Relaxed structures from a DFT study of Al on Ga's site at the threading mixed (a+c) dislocation in GaN (P63mc)

They can include metastable forms and reference structures, such as a clean host or a free molecule. Learned potentials proposed many of the starting structures, and made any amorphous part.

Carriers that the clean core traps (336 Ga and 336 N atoms, charge +2), relaxed in r2SCAN:
672
Lattice="19.2073 -19.3712 2.4399 18.9034 19.3712 -3.2153 0 0 10.3674" pbc="T T T"
N 16.951 12.006 -1.863
N 21.706 9.218 -1.765
N 20.169 11.988 -1.754
N 23.337 11.996 -1.788
N 15.476 14.86 -1.807
N 18.731 14.773 -1.66
N 21.926 14.763 -1.639
Ga 27.997 7.513 -1.453
Ga 13.676 10.174 -1.547
N 17.459 17.576 -1.451
Ga 15.29 7.298 -1.378
Ga 26.436 10.182 -1.355
N 20.638 17.536 -1.441
Ga 16.888 10.127 -1.271
Ga 15.338 12.958 -1.313
Ga 24.887 7.438 -1.169
Ga 23.289 10.166 -1.168
Ga 24.935 12.922 -1.182
Ga 26.543 4.726 -1.068
Ga 18.535 7.357 -1.133
Ga 21.739 7.395 -1.07
Ga 20.107 10.138 -1.142
Ga 18.574 12.902 -1.127
Ga 21.773 12.91 -1.087
Ga 17.162 15.699 -1.003
Ga 20.312 4.617 -0.9
Ga 23.474 4.654 -0.911
Ga 20.367 15.673 -0.942
Ga 28.538 2.084 -0.683
Ga 19.1 18.451 -0.723
Ga 35.383 0.959 -0.626
Ga 32.214 1.283 -0.631
Ga 19.122 1.821 -0.616
Ga 22.269 1.864 -0.612
Ga 25.411 1.91 -0.648
N 32.421 4.649 -0.527
Ga 30.295 -0.472 -0.428
Ga 21.042 -0.934 -0.288
Ga 24.198 -0.896 -0.305
Ga 27.337 -0.811 -0.306
N 7.09 4.65 -0.289
Ga 34.153 3.785 -0.187
Ga 12.85 0.536 -0.132
N 10.362 4.584 -0.115
N 8.867 7.409 -0.066
Ga 26.204 -3.633 0.035
Ga 9.888 0.843 0.026
Ga 3.589 0.921 0.04
Ga 6.745 0.915 0.031
N 31.317 -4.37 0.144
N 10.525 10.225 0.101
N 12.121 7.337 0.221
Ga 16.786 -3.809 0.311
Ga 29.487 -3.55 0.265
Ga 5.458 3.701 0.252
Ga 8.664 3.67 0.325
Ga 28.022 -6.369 0.363
N 13.723 4.414 0.408
Ga 7.218 6.477 0.447
N 13.721 10.195 0.426
N 29.515 4.828 0.464
N 27.976 7.474 0.483
Ga 11.931 3.58 0.557
Ga 10.432 6.421 0.638
N 15.325 7.294 0.595
N 26.4 10.185 0.588
Ga 31.276 -6.284 0.739
N 12.203 -4.781 0.721
Ga 31.146 3.975 0.728
N 16.913 10.134 0.695
N 15.373 12.983 0.656
Ga 15.394 -6.599 0.824
N 18.557 7.337 0.83
N 24.881 7.421 0.774
N 20.11 10.138 0.815
N 23.272 10.169 0.782
N 18.573 12.92 0.832
N 24.893 12.947 0.766
N 10.646 -7.448 0.885
N 17.117 4.509 0.932
N 26.565 4.695 0.867
N 21.749 7.378 0.884
Ga 12.081 9.216 0.87
N 21.749 12.93 0.866
N 33.477 -1.636 1.001
N 23.501 4.627 1.039
Ga 13.671 6.296 1.021
Ga 29.605 6.664 0.998
N 17.14 15.728 0.958
N 20.329 15.705 1.014
N 20.346 4.585 1.06
Ga 28.008 9.296 1.09
Ga 13.696 12.064 1.08
N 7.549 -7.384 1.24
Ga 13.846 -4.065 1.181
Ga 33.123 -3.527 1.249
Ga 15.273 9.183 1.194
N 19.054 18.493 1.231
Ga 12.278 -6.587 1.332
N 9.227 -4.671 1.264
N 35.381 1.029 1.319
N 32.229 1.387 1.313
N 19.156 1.78 1.342
N 22.314 1.836 1.344
N 25.47 1.883 1.304
N 28.617 2.034 1.251
N 16.004 1.638 1.35
Ga 16.942 6.404 1.409
Ga 26.479 6.548 1.363
Ga 18.502 9.205 1.41
Ga 24.866 9.26 1.361
Ga 16.932 11.989 1.354
Ga 23.336 11.998 1.446
Ga 15.458 14.806 1.405
Ga 10.699 -9.238 1.511
N 6.161 -4.607 1.492
N 30.282 -0.477 1.495
Ga 28.125 3.842 1.528
Ga 23.349 6.487 1.544
Ga 21.706 9.231 1.466
Ga 20.156 11.98 1.472
N 11.201 -1.99 1.557
N 24.234 -0.924 1.649
N 27.363 -0.847 1.641
Ga 15.589 3.512 1.583
Ga 20.173 6.455 1.561
Ga 18.712 14.743 1.561
Ga 21.908 14.747 1.591
N 8.062 -1.852 1.677
N 14.757 -1.375 1.698
N 17.896 -1.064 1.722
N 21.073 -0.97 1.669
Ga 35.155 -0.86 1.739
Ga 25.092 3.737 1.725
N 34.133 3.896 1.734
Ga 9.165 -6.503 1.782
Ga 10.832 -3.825 1.845
N 4.902 -1.832 1.751
N 12.832 0.567 1.798
Ga 18.79 3.652 1.751
Ga 21.967 3.699 1.788
Ga 17.451 17.523 1.773
Ga 20.618 17.509 1.787
N 23.027 -3.714 1.948
Ga 32.117 -0.564 1.872
N 19.866 -3.76 2.018
N 26.235 -3.667 1.995
N 3.611 0.944 1.993
N 6.769 0.94 1.985
N 9.903 0.883 1.977
Ga 27.111 1.022 2.027
N 23.08 -14.719 2.109
Ga 7.769 -3.708 2.13
Ga 17.657 0.824 2.104
Ga 20.784 0.904 2.087
Ga 23.936 0.944 2.067
Ga 30.355 1.495 2.089
Ga 33.886 2.031 2.073
N 19.905 -14.72 2.169
N 24.834 -11.96 2.243
N 21.618 -6.492 2.183
N 24.815 -6.455 2.171
N 16.765 -3.894 2.248
Ga 4.634 -3.689 2.25
N 29.499 -3.525 2.205
Ga 14.652 0.572 2.244
N 5.482 3.725 2.209
N 16.774 -14.66 2.347
N 21.632 -11.979 2.254
N 20.088 -9.254 2.345
N 23.269 -9.223 2.253
N 26.49 -9.186 2.317
N 28.059 -6.381 2.328
N 8.695 3.704 2.287
N 18.467 -11.976 2.406
N 18.463 -6.556 2.363
Ga 19.543 -1.893 2.44
Ga 22.702 -1.846 2.392
Ga 25.864 -1.794 2.397
Ga 29.035 -1.649 2.389
Ga 12.873 -1.396 2.398
Ga 9.709 -1.002 2.379
Ga 6.529 -0.928 2.444
N 7.24 6.497 2.406
Ga 19.639 -18.453 2.512
Ga 16.384 -2.046 2.528
Ga 3.36 -0.921 2.479
N 11.966 3.601 2.515
N 16.917 -9.286 2.601
N 31.067 3.764 2.573
N 10.468 6.44 2.605
Ga 21.492 -15.679 2.707
N 15.292 -11.989 2.716
N 31.343 -6.272 2.715
Ga 21.484 -4.628 2.688
Ga 24.66 -4.585 2.671
Ga 11.568 1.703 2.71
Ga 8.396 1.823 2.718
Ga 2.073 1.852 2.717
Ga 5.231 1.856 2.7
Ga 18.349 -15.675 2.812
Ga 23.232 -12.902 2.839
Ga 23.235 -7.371 2.839
N 15.334 -6.577 2.762
Ga 27.921 -4.486 2.803
Ga 32.7 4.698 2.814
N 12.117 9.212 2.842
Ga 20.068 -12.916 2.92
Ga 21.698 -10.152 2.926
Ga 24.878 -10.119 2.905
Ga 20.084 -7.416 2.941
Ga 26.443 -7.318 2.9
Ga 18.381 -4.697 2.851
Ga 7.113 4.622 2.933
N 29.545 6.56 2.915
Ga 28.087 -10.103 3.035
N 13.778 -9.258 3.002
N 13.728 -3.794 2.999
N 13.733 6.306 2.999
N 27.966 9.246 3.028
Ga 16.937 -12.887 3.147
Ga 18.55 -10.168 3.1
Ga 29.678 -7.26 3.146
Ga 10.367 4.539 3.097
N 13.715 12.085 3.053
N 12.177 -11.916 3.207
Ga 16.96 -7.46 3.222
N 33.122 -3.511 3.209
Ga 8.856 7.39 3.15
N 15.303 9.183 3.166
N 12.213 -6.539 3.271
Ga 15.317 -4.735 3.322
N 26.443 6.499 3.303
N 24.846 9.236 3.307
Ga 10.49 10.207 3.313
N 16.947 12.01 3.321
Ga 15.399 -10.174 3.427
Ga 31.375 -4.419 3.381
N 16.971 6.385 3.375
Ga 12.08 7.309 3.431
N 18.517 9.203 3.372
N 21.705 9.218 3.419
N 20.169 11.986 3.429
N 23.337 11.996 3.395
N 15.469 14.874 3.379
Ga 13.789 -12.86 3.54
N 10.635 -9.219 3.452
N 15.532 3.52 3.523
N 28.105 3.787 3.459
N 20.17 6.431 3.518
N 23.329 6.453 3.494
N 18.733 14.767 3.523
N 21.927 14.76 3.545
Ga 13.755 4.423 3.642
Ga 29.702 4.774 3.563
Ga 13.676 10.176 3.637
Ga 13.839 -7.454 3.663
N 9.105 -6.47 3.725
N 35.118 -0.821 3.69
N 18.756 3.621 3.71
N 21.933 3.658 3.742
N 25.062 3.692 3.671
Ga 28.024 7.472 3.731
N 20.645 17.529 3.743
N 17.471 17.558 3.731
N 10.737 -3.746 3.78
N 32.088 -0.56 3.816
Ga 15.289 7.299 3.806
Ga 26.441 10.173 3.829
Ga 12.268 -10.11 3.871
Ga 16.886 10.129 3.913
Ga 15.334 12.965 3.871
Ga 12.351 -4.732 3.967
N 20.738 0.857 4.04
N 23.887 0.897 4.02
N 27.068 0.984 3.976
N 33.915 2.093 4.017
Ga 24.893 7.437 4.012
Ga 20.107 10.137 4.042
Ga 23.289 10.165 4.016
Ga 24.936 12.92 4.002
Ga 10.71 -7.416 4.131
N 7.703 -3.662 4.076
N 17.613 0.783 4.053
N 30.335 1.438 4.057
Ga 17.07 4.558 4.145
Ga 26.586 4.741 4.123
Ga 18.535 7.357 4.051
Ga 21.741 7.395 4.114
Ga 18.574 12.899 4.057
Ga 21.773 12.909 4.096
N 4.582 -3.652 4.201
Ga 33.476 -1.731 4.218
N 14.616 0.542 4.177
Ga 17.166 15.691 4.183
Ga 20.369 15.669 4.242
N 22.659 -1.893 4.346
N 28.989 -1.706 4.349
N 12.823 -1.331 4.334
N 9.65 -0.951 4.338
Ga 20.314 4.617 4.284
Ga 23.483 4.655 4.273
N 19.497 -1.946 4.394
N 25.831 -1.838 4.353
N 3.306 -0.88 4.433
N 6.469 -0.882 4.399
Ga 28.552 2.095 4.437
N 19.653 -18.421 4.464
Ga 7.572 -7.377 4.484
Ga 9.256 -4.691 4.508
N 16.385 -2.123 4.479
Ga 35.41 0.962 4.517
Ga 32.317 1.221 4.514
Ga 25.424 1.915 4.518
Ga 19.108 18.445 4.459
N 21.439 -4.666 4.639
N 24.64 -4.613 4.631
Ga 15.979 1.711 4.572
Ga 19.124 1.822 4.566
Ga 22.274 1.866 4.568
N 21.507 -15.656 4.658
Ga 6.155 -4.619 4.729
Ga 30.325 -0.462 4.715
N 11.506 1.787 4.668
N 2.026 1.893 4.668
N 5.187 1.897 4.654
N 8.356 1.871 4.674
N 32.643 4.775 4.732
N 18.352 -15.639 4.757
N 23.24 -12.885 4.793
N 23.219 -7.383 4.794
N 18.308 -4.751 4.795
N 27.921 -4.525 4.773
Ga 11.15 -2.074 4.79
N 20.06 -12.899 4.868
N 21.685 -10.148 4.876
N 24.886 -10.113 4.863
N 20.043 -7.433 4.887
N 26.451 -7.329 4.865
Ga 8.032 -1.882 4.904
Ga 14.731 -1.29 4.935
Ga 17.874 -1.002 4.943
Ga 21.045 -0.932 4.895
Ga 24.204 -0.891 4.879
Ga 27.347 -0.801 4.879
N 7.094 4.65 4.895
N 18.517 -10.164 5.043
N 28.113 -10.099 5.001
Ga 4.877 -1.853 4.98
Ga 34.238 3.773 5.003
N 16.911 -12.857 5.084
N 29.718 -7.269 5.119
Ga 12.851 0.536 5.051
N 10.363 4.584 5.068
N 8.869 7.41 5.117
Ga 18.133 -17.502 5.222
N 16.896 -7.483 5.164
Ga 19.854 -3.718 5.25
Ga 23.001 -3.682 5.175
Ga 26.205 -3.631 5.217
Ga 9.89 0.843 5.209
Ga 3.595 0.92 5.222
Ga 6.748 0.914 5.215
Ga 23.123 -14.745 5.338
N 15.199 -4.823 5.26
N 31.312 -4.364 5.323
N 10.526 10.227 5.285
Ga 19.973 -14.75 5.402
N 15.352 -10.173 5.367
Ga 21.62 -6.465 5.415
Ga 24.798 -6.429 5.397
Ga 29.484 -3.543 5.439
Ga 5.464 3.701 5.435
N 12.122 7.338 5.405
N 13.752 -12.85 5.479
Ga 21.67 -11.987 5.487
Ga 24.848 -11.97 5.469
Ga 23.279 -9.212 5.483
Ga 26.478 -9.182 5.539
Ga 28.022 -6.366 5.547
Ga 16.789 -3.806 5.494
Ga 8.666 3.67 5.509
Ga 31.265 3.774 5.528
Ga 16.874 -14.701 5.575
Ga 18.535 -11.985 5.646
Ga 20.122 -9.24 5.582
N 13.763 -7.489 5.603
Ga 18.491 -6.519 5.602
N 13.725 4.415 5.592
N 29.687 4.72 5.617
Ga 7.22 6.478 5.63
N 13.721 10.196 5.609
Ga 11.933 3.58 5.741
N 28.011 7.44 5.668
N 12.202 -10.145 5.81
Ga 16.983 -9.276 5.842
Ga 10.433 6.422 5.822
N 15.326 7.295 5.779
N 26.413 10.172 5.773
N 15.373 12.988 5.838
Ga 31.275 -6.276 5.92
N 12.203 -4.777 5.905
N 16.913 10.135 5.878
Ga 15.4 -11.981 5.956
Ga 15.398 -6.593 6.007
N 18.558 7.338 6.014
N 24.892 7.419 5.959
N 20.111 10.139 5.999
N 23.277 10.167 5.966
N 18.573 12.923 6.017
N 21.75 12.93 6.05
N 24.897 12.942 5.95
N 10.643 -7.443 6.07
N 17.117 4.51 6.115
N 26.599 4.701 6.063
Ga 29.648 6.57 6.081
N 21.753 7.378 6.068
Ga 12.082 9.216 6.053
N 17.139 15.733 6.143
Ga 13.848 -9.27 6.246
N 33.46 -1.588 6.196
N 20.348 4.586 6.244
N 23.508 4.629 6.223
Ga 13.672 6.297 6.205
N 20.328 15.706 6.198
Ga 28.027 9.271 6.257
Ga 13.697 12.064 6.264
N 7.549 -7.387 6.426
N 9.226 -4.67 6.448
Ga 13.846 -4.062 6.364
Ga 33.118 -3.5 6.436
N 28.467 2.016 6.378
Ga 15.274 9.183 6.378
N 19.048 18.496 6.413
Ga 12.297 -11.92 6.462
Ga 12.277 -6.584 6.515
N 35.493 0.989 6.473
N 32.505 1.418 6.479
N 16.002 1.638 6.533
N 19.151 1.781 6.525
N 22.298 1.837 6.524
N 25.421 1.882 6.475
Ga 26.495 6.548 6.542
Ga 24.872 9.258 6.543
Ga 16.932 11.991 6.537
Ga 28.194 3.857 6.649
Ga 16.943 6.405 6.593
Ga 18.503 9.206 6.594
Ga 21.708 9.231 6.649
Ga 23.338 11.997 6.629
Ga 15.458 14.811 6.588
Ga 10.694 -9.235 6.694
N 6.162 -4.608 6.677
N 11.201 -1.989 6.741
N 30.306 -0.432 6.652
Ga 20.175 6.456 6.744
Ga 23.355 6.488 6.725
Ga 20.156 11.981 6.656
Ga 18.711 14.746 6.746
N 24.233 -0.921 6.835
N 27.363 -0.835 6.831
N 31.543 2.505 6.847
Ga 15.588 3.513 6.766
Ga 21.908 14.748 6.775
N 8.063 -1.852 6.861
N 4.905 -1.834 6.935
N 14.757 -1.375 6.882
N 17.896 -1.063 6.906
N 21.072 -0.968 6.853
Ga 35.175 -0.875 6.918
Ga 18.79 3.653 6.935
Ga 25.105 3.74 6.892
N 34.215 3.839 6.944
Ga 9.164 -6.502 6.966
Ga 10.831 -3.824 7.029
N 12.832 0.567 6.981
Ga 21.97 3.701 6.969
Ga 17.442 17.532 6.958
Ga 20.614 17.512 6.971
N 23.028 -3.714 7.132
Ga 32.122 -0.501 7.121
N 18.093 -17.454 7.169
N 19.868 -3.758 7.201
N 26.235 -3.667 7.178
N 3.626 0.94 7.176
N 6.774 0.94 7.168
N 9.905 0.883 7.16
Ga 27.02 1.029 7.214
N 19.929 -14.717 7.35
N 23.089 -14.718 7.292
Ga 7.769 -3.707 7.314
Ga 17.654 0.825 7.288
Ga 20.774 0.905 7.271
Ga 23.907 0.946 7.251
Ga 30.024 1.391 7.283
Ga 34.118 1.989 7.323
N 21.64 -11.977 7.437
N 24.838 -11.959 7.426
N 23.272 -9.221 7.436
N 21.62 -6.491 7.367
N 24.817 -6.454 7.355
N 16.767 -3.892 7.431
Ga 4.635 -3.69 7.433
N 29.498 -3.506 7.376
Ga 14.652 0.573 7.428
N 5.487 3.725 7.393
N 16.826 -14.659 7.518
N 20.093 -9.251 7.529
N 26.493 -9.183 7.501
N 18.467 -6.551 7.546
N 28.062 -6.374 7.512
N 8.697 3.704 7.471
N 18.483 -11.971 7.59
Ga 19.543 -1.893 7.623
Ga 22.701 -1.847 7.575
Ga 25.863 -1.798 7.579
Ga 29.036 -1.639 7.569
Ga 12.873 -1.395 7.582
Ga 9.709 -1.001 7.563
Ga 6.53 -0.928 7.627
N 7.241 6.497 7.59
Ga 19.654 -18.456 7.689
Ga 16.384 -2.045 7.712
Ga 3.363 -0.923 7.663
N 11.967 3.601 7.699
N 16.93 -9.273 7.786
N 10.468 6.44 7.788
Ga 21.506 -15.68 7.889
N 15.328 -11.958 7.903
N 15.338 -6.574 7.946
N 31.344 -6.268 7.899
Ga 21.485 -4.628 7.871
Ga 24.661 -4.585 7.855
Ga 11.568 1.703 7.894
Ga 2.094 1.85 7.903
Ga 8.398 1.823 7.902
Ga 5.238 1.855 7.885
Ga 32.709 4.553 7.909
Ga 18.381 -15.675 7.988
Ga 23.237 -12.901 8.023
Ga 23.237 -7.37 8.023
Ga 18.383 -4.694 8.035
Ga 27.925 -4.477 7.985
N 29.539 6.547 8.036
N 12.117 9.211 8.026
Ga 20.078 -12.915 8.103
Ga 21.702 -10.151 8.109
Ga 24.881 -10.117 8.088
Ga 20.087 -7.414 8.124
Ga 26.445 -7.315 8.084
Ga 7.115 4.622 8.117
Ga 28.088 -10.102 8.219
N 13.787 -9.254 8.186
N 13.729 -3.793 8.184
N 13.733 6.306 8.183
N 27.966 9.258 8.2
N 13.716 12.082 8.237
Ga 16.953 -12.885 8.319
Ga 18.556 -10.164 8.282
Ga 29.679 -7.258 8.329
Ga 10.367 4.539 8.281
Ga 8.857 7.39 8.334
N 15.304 9.182 8.349
N 12.222 -11.913 8.401
Ga 16.965 -7.454 8.406
N 33.121 -3.498 8.392
N 12.215 -6.538 8.455
Ga 15.318 -4.733 8.506
N 26.447 6.493 8.491
N 24.849 9.234 8.49
Ga 10.49 10.206 8.497
Ga 15.412 -10.162 8.609
N 10.644 -9.221 8.635
Ga 31.388 -4.421 8.572
N 28.111 3.747 8.599
N 16.971 6.384 8.559
Ga 12.08 7.308 8.615
N 18.518 9.202 8.555
Ga 13.838 -12.842 8.745
N 15.532 3.52 8.706
N 20.17 6.43 8.701
N 23.329 6.451 8.677
Ga 13.841 -7.452 8.846
N 25.047 3.677 8.842
Ga 13.754 4.423 8.825
N 9.108 -6.472 8.909
N 35.108 -0.81 8.87
N 18.755 3.621 8.893
N 21.93 3.656 8.924
N 10.737 -3.746 8.964
N 32.062 -0.537 9.039
Ga 29.376 4.997 9.003
Ga 12.276 -10.112 9.055
Ga 12.352 -4.732 9.151
N 17.611 0.782 9.238
N 20.734 0.855 9.224
N 23.88 0.895 9.208
N 27.053 0.994 9.177
N 30.247 1.412 9.21
N 33.876 2.079 9.239
Ga 10.712 -7.418 9.313
N 7.703 -3.662 9.26
Ga 17.069 4.558 9.328
N 4.582 -3.653 9.385
Ga 33.463 -1.713 9.404
N 14.615 0.542 9.361
N 22.655 -1.896 9.529
N 25.822 -1.842 9.534
N 28.973 -1.712 9.521
N 12.822 -1.33 9.518
N 9.649 -0.951 9.522
N 19.695 -18.432 9.643
N 19.495 -1.949 9.578
N 3.304 -0.88 9.617
N 6.468 -0.882 9.583
Ga 7.577 -7.386 9.664
Ga 9.256 -4.692 9.692
N 16.383 -2.125 9.663
N 21.518 -15.658 9.843
N 21.437 -4.669 9.823
N 24.639 -4.615 9.815
Ga 15.978 1.711 9.757
N 5.182 1.896 9.839
N 18.377 -15.645 9.941
Ga 6.156 -4.621 9.912
N 11.505 1.787 9.852
N 2.016 1.893 9.854
N 8.354 1.871 9.858
N 23.241 -12.884 9.977
N 24.885 -10.113 10.046
N 23.218 -7.384 9.978
N 26.451 -7.329 10.048
N 18.305 -4.757 9.98
N 27.923 -4.526 9.957
Ga 11.149 -2.074 9.974
N 20.061 -12.899 10.053
N 21.683 -10.148 10.06
N 20.04 -7.436 10.072
Ga 8.031 -1.882 10.088
Ga 14.73 -1.291 10.119
Ga 17.872 -1.004 10.127
N 18.513 -10.168 10.227
N 28.113 -10.1 10.184
Ga 4.875 -1.853 10.164
N 16.91 -12.867 10.264
N 29.718 -7.27 10.303
Ga 18.196 -17.511 10.408
N 16.889 -7.498 10.351
N 15.197 -4.828 10.444
Ga 19.851 -3.722 10.434
Ga 22.999 -3.684 10.36
Ga 23.129 -14.744 10.523
Ga 19.988 -14.75 10.588
N 15.335 -10.213 10.555
Ga 21.617 -6.467 10.599
Ga 24.797 -6.431 10.581
N 13.716 -12.963 10.691
Ga 21.671 -11.986 10.671
Ga 24.848 -11.969 10.653
Ga 23.277 -9.213 10.666
Ga 26.477 -9.183 10.723
Ga 16.916 -14.697 10.778
Ga 18.534 -11.986 10.829
Ga 20.118 -9.242 10.766
N 13.761 -7.5 10.787
Ga 18.485 -6.527 10.787
N 12.203 -10.17 10.996
Ga 16.971 -9.294 11.026
Ga 15.386 -12.027 11.143
Ga 13.844 -9.283 11.431
Ga 12.285 -11.948 11.637
N 18.069 -17.457 12.358
